Relaxed structures from a DFT study of the recoil ejection of W from the surface of bare W(100)

They can include metastable forms, forms that only their symmetry keeps from distorting, and reference structures, such as a clean host or a free molecule. Many lattices were held, and may come from another functional. Learned potentials proposed many of the starting structures, and made any amorphous part.

A slab (56 W atoms, net moment 11.4 μB), relaxed in r2SCAN with the first 16 atoms held:
56
Lattice="8.9415 0 0 0 8.9415 0 0 0 23.5" pbc="T T F"
W 2.235 0 2
W 6.706 0 2
W 0 2.235 2
W 4.471 2.235 2
W 2.235 4.471 2
W 6.706 4.471 2
W 0 6.706 2
W 4.471 6.706 2
W 0 0 3.581
W 4.471 0 3.581
W 2.235 2.235 3.581
W 6.706 2.235 3.581
W 0 4.471 3.581
W 4.471 4.471 3.581
W 2.235 6.706 3.581
W 6.706 6.706 3.581
W 2.235 0 5.141
W 6.706 0 5.141
W 0 2.235 5.141
W 4.471 2.235 5.141
W 2.235 4.471 5.141
W 6.706 4.471 5.141
W 0 6.706 5.141
W 4.471 6.706 5.141
W 0 0 6.735
W 4.471 0 6.735
W 2.235 2.235 6.735
W 6.706 2.235 6.735
W 0 4.471 6.735
W 4.471 4.471 6.735
W 2.235 6.706 6.735
W 6.706 6.706 6.735
W 2.235 0 8.266
W 6.706 0 8.266
W 0 2.235 8.266
W 4.471 2.235 8.266
W 2.235 4.471 8.266
W 6.706 4.471 8.266
W 0 6.706 8.266
W 4.471 6.706 8.266
W 0 0 9.915
W 4.471 0 9.914
W 2.235 2.235 9.914
W 6.706 2.235 9.915
W 0 4.471 9.915
W 4.471 4.471 9.914
W 2.235 6.706 9.914
W 6.706 6.706 9.915
W 2.237 0 11.273
W 6.707 0 11.273
W 0 2.236 11.273
W 4.47 2.236 11.273
W 2.237 4.47 11.273
W 6.706 4.47 11.273
W 0 6.707 11.273
W 4.47 6.707 11.273
